Relaxed structures: Cu3VS2Te2

One point defect at a time was put into Cu3VS2Te2: Cu-on-S antisite; Cu vacancy (site 1 of 2); V-on-Te antisite. The perfect cell has 32 atoms. Its lattice was held, and the atoms relaxed.

Cu3VS2Te2 (Cmm2), relaxed in r2SCAN+D3(BJ):
{"group": "Cmm2", "cell": {"a": 7.744, "b": 8.096, "c": 5.551}, "sites": [["Cu", "2a", 0, 0, 0.9994], ["Cu", "4c", 0.25, 0.25, 0.4621], ["S", "4e", 0, 0.2222, 0.2517], ["Te", "4d", 0.2298, 0.5, 0.7437], ["V", "2a", 0, 0, 0.482]]}

A neutral Cu-on-S antisite in Cu3VS2Te2 (Cmm2), 32-atom cell, spin-polarized, relaxed in r2SCAN:
32
Lattice="-7.798 0 5.6196 7.798 0 5.6196 0 8.2031 -5.6196" pbc="T T T"
S 0.044 6.403 -4.203
V 0.023 8.202 -2.924
Te -2.103 8.171 -1.524
Te -1.777 4.104 -1.403
Te 1.809 4.097 -1.448
Te 2.088 8.202 -1.423
Te 5.71 8.202 -1.423
Cu -3.899 4.114 0.007
Cu 3.899 6.08 1.253
S 0.026 1.799 1.424
S -3.899 2.31 1.423
S -3.899 5.91 1.441
S -0.044 6.403 1.417
S 3.899 2.324 1.497
Cu -1.939 2.051 2.579
Cu 1.929 2.066 2.649
Cu 1.845 6.107 2.601
Cu 5.953 6.107 2.601
Cu -5.833 6.159 2.623
Cu -1.965 6.159 2.623
V -3.899 4.104 2.705
V -0.023 8.202 2.695
V 3.899 4.119 2.752
Te 2.103 8.171 4.096
Te -1.809 4.097 4.171
Te 1.777 4.104 4.217
Cu -7.757 0.001 5.61
Cu -0.041 0.001 5.61
Cu -3.899 3.973 5.568
S -0.026 1.799 7.044
Cu 1.939 2.051 8.199
Cu -1.929 2.066 8.269

A neutral Cu-on-S antisite in Cu3VS2Te2 (Cmm2), 32-atom cell, spin-polarized, relaxed in PBEsol:
32
Lattice="-7.6892 0 5.5382 7.6892 0 5.5382 0 8.0814 -5.5382" pbc="T T T"
S 0.058 6.285 -4.158
V 0.035 8.076 -2.87
Te -2.108 8.034 -1.505
Te 1.752 4.023 -1.403
Te -1.737 4.053 -1.376
Te 2.092 8.074 -1.352
Te 5.597 8.074 -1.352
Cu -3.845 4.067 0.009
Cu 3.845 6.04 1.151
S 0.042 1.793 1.396
S -3.845 2.254 1.375
S -3.845 5.846 1.419
S -0.058 6.285 1.381
S 3.845 2.276 1.48
Cu -1.908 2.018 2.533
Cu 1.84 6.009 2.516
Cu 5.849 6.009 2.516
Cu 1.92 2.032 2.631
Cu -5.748 6.066 2.605
Cu -1.941 6.066 2.605
V -3.845 4.036 2.673
V 3.845 4.102 2.695
V -0.035 8.076 2.668
Te 2.108 8.034 4.033
Te -1.752 4.023 4.135
Te 1.737 4.053 4.162
Cu -7.63 0.002 5.532
Cu -0.06 0.002 5.532
Cu -3.845 3.912 5.495
S -0.042 1.793 6.934
Cu 1.908 2.018 8.071
Cu -1.92 2.032 8.17

A neutral Cu-on-S antisite in Cu3VS2Te2 (Cmm2), 32-atom cell, spin-polarized, relaxed in r2SCAN+D3(BJ):
32
Lattice="-7.7442 0 5.5513 7.7442 0 5.5513 0 8.0961 -5.5513" pbc="T T T"
S 0.048 6.293 -4.164
V 0.026 8.089 -2.882
Te -2.11 8.054 -1.501
Te 1.782 4.037 -1.408
Te -1.747 4.058 -1.366
Te 2.089 8.089 -1.373
Te 5.655 8.089 -1.373
Cu -3.872 4.064 -0.001
Cu -7.691 8.094 -0.014
Cu -0.053 8.094 -0.014
Cu 3.872 6.065 1.176
S 0.035 1.795 1.399
S -3.872 2.258 1.389
S -3.872 5.856 1.416
S -0.048 6.293 1.388
S 3.872 2.276 1.478
Cu -1.923 2.023 2.541
Cu 1.854 6.016 2.535
Cu 5.89 6.016 2.535
Cu 1.923 2.04 2.629
Cu -5.792 6.076 2.596
Cu -1.952 6.076 2.596
V -3.872 4.047 2.678
V 3.872 4.088 2.715
V -0.026 8.089 2.67
Te -1.782 4.037 4.144
Te 2.11 8.054 4.051
Te 1.747 4.058 4.185
Cu -3.872 3.939 5.515
S -0.035 1.795 6.95
Cu 1.923 2.023 8.092
Cu -1.923 2.04 8.18

A neutral Cu vacancy (site 1 of 2) in Cu3VS2Te2 (Cmm2), 32-atom cell, relaxed in r2SCAN:
{"group": "Fmm2", "cell": {"a": 15.596, "b": 16.406, "c": 11.239}, "sites": [["Cu", "4a", 0, 0, 0.0031], ["Cu", "8b", 0.25, 0.25, 0.499], ["Cu", "16e", 0.1232, 0.1258, 0.2679], ["Cu", "16e", 0.1254, 0.123, 0.7685], ["S", "8c", 0, 0.1082, 0.3725], ["S", "8c", 0, 0.1101, 0.8759], ["S", "16e", 0.2492, 0.1407, 0.3719], ["Te", "8d", 0.1266, 0, 0.6264], ["Te", "8d", 0.1352, 0, 0.1308], ["Te", "16e", 0.1161, 0.2487, 0.6295], ["V", "4a", 0, 0, 0.2622], ["V", "4a", 0, 0, 0.7633], ["V", "8b", 0.25, 0.25, 0.259]]}

A neutral Cu vacancy (site 1 of 2) in Cu3VS2Te2 (Cmm2), 32-atom cell, relaxed in PBEsol:
{"group": "Fmm2", "cell": {"a": 15.378, "b": 16.163, "c": 11.076}, "sites": [["Cu", "4a", 0, 0, 0.0035], ["Cu", "8b", 0.25, 0.25, 0.499], ["Cu", "16e", 0.1232, 0.1256, 0.2689], ["Cu", "16e", 0.1252, 0.1231, 0.7678], ["S", "8c", 0, 0.1086, 0.3763], ["S", "8c", 0, 0.1115, 0.8774], ["S", "16e", 0.2495, 0.1391, 0.3733], ["Te", "8d", 0.1269, 0, 0.6223], ["Te", "8d", 0.1375, 0, 0.1297], ["Te", "16e", 0.114, 0.249, 0.628], ["V", "4a", 0, 0, 0.2622], ["V", "4a", 0, 0, 0.7633], ["V", "8b", 0.25, 0.25, 0.2586]]}

A neutral Cu vacancy (site 1 of 2) in Cu3VS2Te2 (Cmm2), 32-atom cell, relaxed in r2SCAN+D3(BJ):
{"group": "Fmm2", "cell": {"a": 15.488, "b": 16.192, "c": 11.103}, "sites": [["Cu", "4a", 0, 0, 0.0034], ["Cu", "8b", 0.25, 0.25, 0.4995], ["Cu", "16e", 0.1231, 0.1258, 0.2695], ["Cu", "16e", 0.1254, 0.1228, 0.7677], ["S", "8c", 0, 0.109, 0.3762], ["S", "8c", 0, 0.1114, 0.8762], ["S", "16e", 0.2495, 0.1392, 0.3731], ["Te", "8d", 0.1266, 0, 0.622], ["Te", "8d", 0.1361, 0, 0.1302], ["Te", "16e", 0.1149, 0.2491, 0.628], ["V", "4a", 0, 0, 0.2635], ["V", "4a", 0, 0, 0.7618], ["V", "8b", 0.25, 0.25, 0.2586]]}

A neutral V-on-Te antisite in Cu3VS2Te2 (Cmm2), 32-atom cell, spin-polarized, relaxed in r2SCAN:
32
Lattice="-7.798 0 5.6196 7.798 0 5.6196 0 8.2031 -5.6196" pbc="T T T"
S 0.025 6.425 -4.191
Te -1.802 4.121 -1.46
Cu -3.889 4.17 0.007
S 0.025 1.778 1.428
S -3.898 2.331 1.392
S 3.9 5.873 1.392
S -0.034 6.412 1.425
S 3.887 2.263 1.475
S -3.912 5.94 1.475
Cu 1.941 6.102 2.485
Cu -1.953 2.057 2.566
Cu 5.845 6.146 2.566
Cu -1.956 6.163 2.644
V -0.054 0 2.722
Cu 1.93 2.059 2.663
V -3.894 4.105 2.707
V 3.904 4.098 2.707
Cu -5.868 6.144 2.663
V -5.436 0 4.096
Te -2.248 0 4.124
Te 2.006 0 4.225
Te 5.76 0 4.221
Te -5.983 4.013 4.171
Te -1.802 4.082 4.159
Te 1.815 4.19 4.171
Cu -7.685 0 5.608
Cu -0.141 0 5.614
Cu -3.889 4.033 5.626
S -0.034 1.791 7.044
Cu 1.941 2.101 8.104
Cu -1.956 2.04 8.264
V 0.061 0 8.354

A neutral V-on-Te antisite in Cu3VS2Te2 (Cmm2), 32-atom cell, spin-polarized, relaxed in PBEsol:
32
Lattice="-7.6892 0 5.5382 7.6892 0 5.5382 0 8.0814 -5.5382" pbc="T T T"
S 0.032 6.309 -4.159
Te 1.756 3.941 -1.412
Te -1.747 4.067 -1.422
Cu -3.837 4.115 0.006
S -3.846 2.272 1.347
S 3.844 5.809 1.347
S 0.032 1.773 1.379
S 3.83 2.203 1.441
S -3.859 5.878 1.441
S -0.039 6.302 1.394
Cu -1.923 2.027 2.514
Cu 1.924 6.052 2.469
Cu 5.766 6.054 2.514
Cu 1.9 2.033 2.629
Cu -5.789 6.048 2.629
Cu -1.93 6.073 2.612
V -0.058 0 2.681
V -3.842 4.04 2.669
V 3.847 4.041 2.669
V -5.327 0 4.052
Te -2.262 0 4.068
Te -1.747 4.014 4.116
Te 1.756 4.141 4.127
Te 2 0 4.187
Te 5.656 0 4.187
Cu -7.529 0 5.503
Cu -0.158 0 5.533
Cu -3.837 3.967 5.544
S -0.039 1.779 6.932
Cu 1.924 2.03 8.007
V 0.054 0 8.239
Cu -1.93 2.009 8.15

A neutral V-on-Te antisite in Cu3VS2Te2 (Cmm2), 32-atom cell, spin-polarized, relaxed in r2SCAN+D3(BJ):
32
Lattice="-7.7442 0 5.5513 7.7442 0 5.5513 0 8.0961 -5.5513" pbc="T T T"
S 0.031 6.319 -4.162
Te 1.783 3.948 -1.415
Te -1.775 4.07 -1.429
Cu -3.864 4.119 0
S 0.031 1.777 1.389
S 3.855 2.208 1.444
S -3.874 2.275 1.357
S 3.87 5.821 1.357
S -3.89 5.888 1.444
S -0.036 6.307 1.396
Cu -1.936 2.031 2.519
Cu 1.933 6.054 2.464
Cu 5.808 6.065 2.519
Cu 1.913 2.037 2.633
Cu -5.831 6.059 2.633
Cu -1.947 6.086 2.609
V -0.053 0 2.687
V -3.871 4.049 2.676
V 3.874 4.048 2.676
V -5.35 0 4.1
Te -2.254 0 4.082
Te -1.775 4.026 4.123
Te 1.783 4.148 4.136
Te 2.004 0 4.194
Te 5.699 0 4.194
Cu -7.611 0 5.519
Cu -0.153 0 5.54
Cu -3.864 3.977 5.551
S -0.036 1.789 6.948
Cu 1.933 2.042 8.015
Cu -1.947 2.01 8.161
V 0.06 0 8.261
